Relaxed structures from a DFT study of gaseous Rh(hfac)(CO); name: carbonyl(hexafluoroacetylacetonato)rhodium

They can include metastable forms and fragments. An ion may have rearranged or come apart. Learned potentials proposed many of the starting structures.

The neutral form of Rh(hfac)(CO) (6 C, 6 F, 1 H, 3 O and 1 Rh atoms, singlet), relaxed in ωB97X-D3(BJ):
17
pbc="F F F"
Rh 0.928 0.523 -2.188
F -1.391 -2.294 1.633
C -0.98 -2.317 0.355
F -2.041 -2.596 -0.415
F -0.091 -3.312 0.224
C -0.342 -0.979 -0.083
O 0.047 -1.018 -1.283
C -0.265 0.069 0.844
C 0.299 1.312 0.539
C 0.342 2.405 1.628
F -0.374 3.47 1.238
F 1.607 2.801 1.832
F -0.152 1.98 2.8
O 0.8 1.685 -0.556
H -0.659 -0.095 1.843
C 1.088 -0.498 -3.735
O 1.182 -1.136 -4.676

The cation of Rh(hfac)(CO) (6 C, 6 F, 1 H, 3 O and 1 Rh atoms, charge +1, doublet), relaxed in ωB97X-D3(BJ):
17
pbc="F F F"
Rh -0.433 -2.318 0.29
F -2.261 1.186 -2.044
C -1.898 1.49 -0.797
F -1.372 2.711 -0.779
F -2.97 1.461 -0.005
C -0.873 0.432 -0.307
O -1.41 -0.733 -0.257
C 0.429 0.811 -0.007
C 1.4 -0.105 0.417
C 2.844 0.367 0.725
F 3.149 0.038 1.98
F 2.959 1.685 0.576
F 3.683 -0.246 -0.111
O 1.239 -1.353 0.585
H 0.704 1.859 -0.107
C -2.113 -3.37 0.007
O -3.076 -3.915 -0.165

The anion of Rh(hfac)(CO) (6 C, 6 F, 1 H, 3 O and 1 Rh atoms, charge -1, doublet), relaxed in ωB97X-D3(BJ):
17
pbc="F F F"
Rh -1.606 0.024 2.172
F 0.299 3.427 -0.905
C 0.411 2.201 -1.431
F 1.678 2.08 -1.895
F -0.403 2.149 -2.513
C 0.031 1.09 -0.407
O -0.74 1.448 0.488
C 0.586 -0.189 -0.672
C 0.31 -1.322 0.102
C 0.988 -2.652 -0.314
F 1.73 -2.564 -1.441
F 1.811 -3.095 0.659
F 0.068 -3.613 -0.528
O -0.412 -1.45 1.115
H 1.257 -0.292 -1.522
C -2.664 1.038 3.217
O -3.342 1.72 3.878
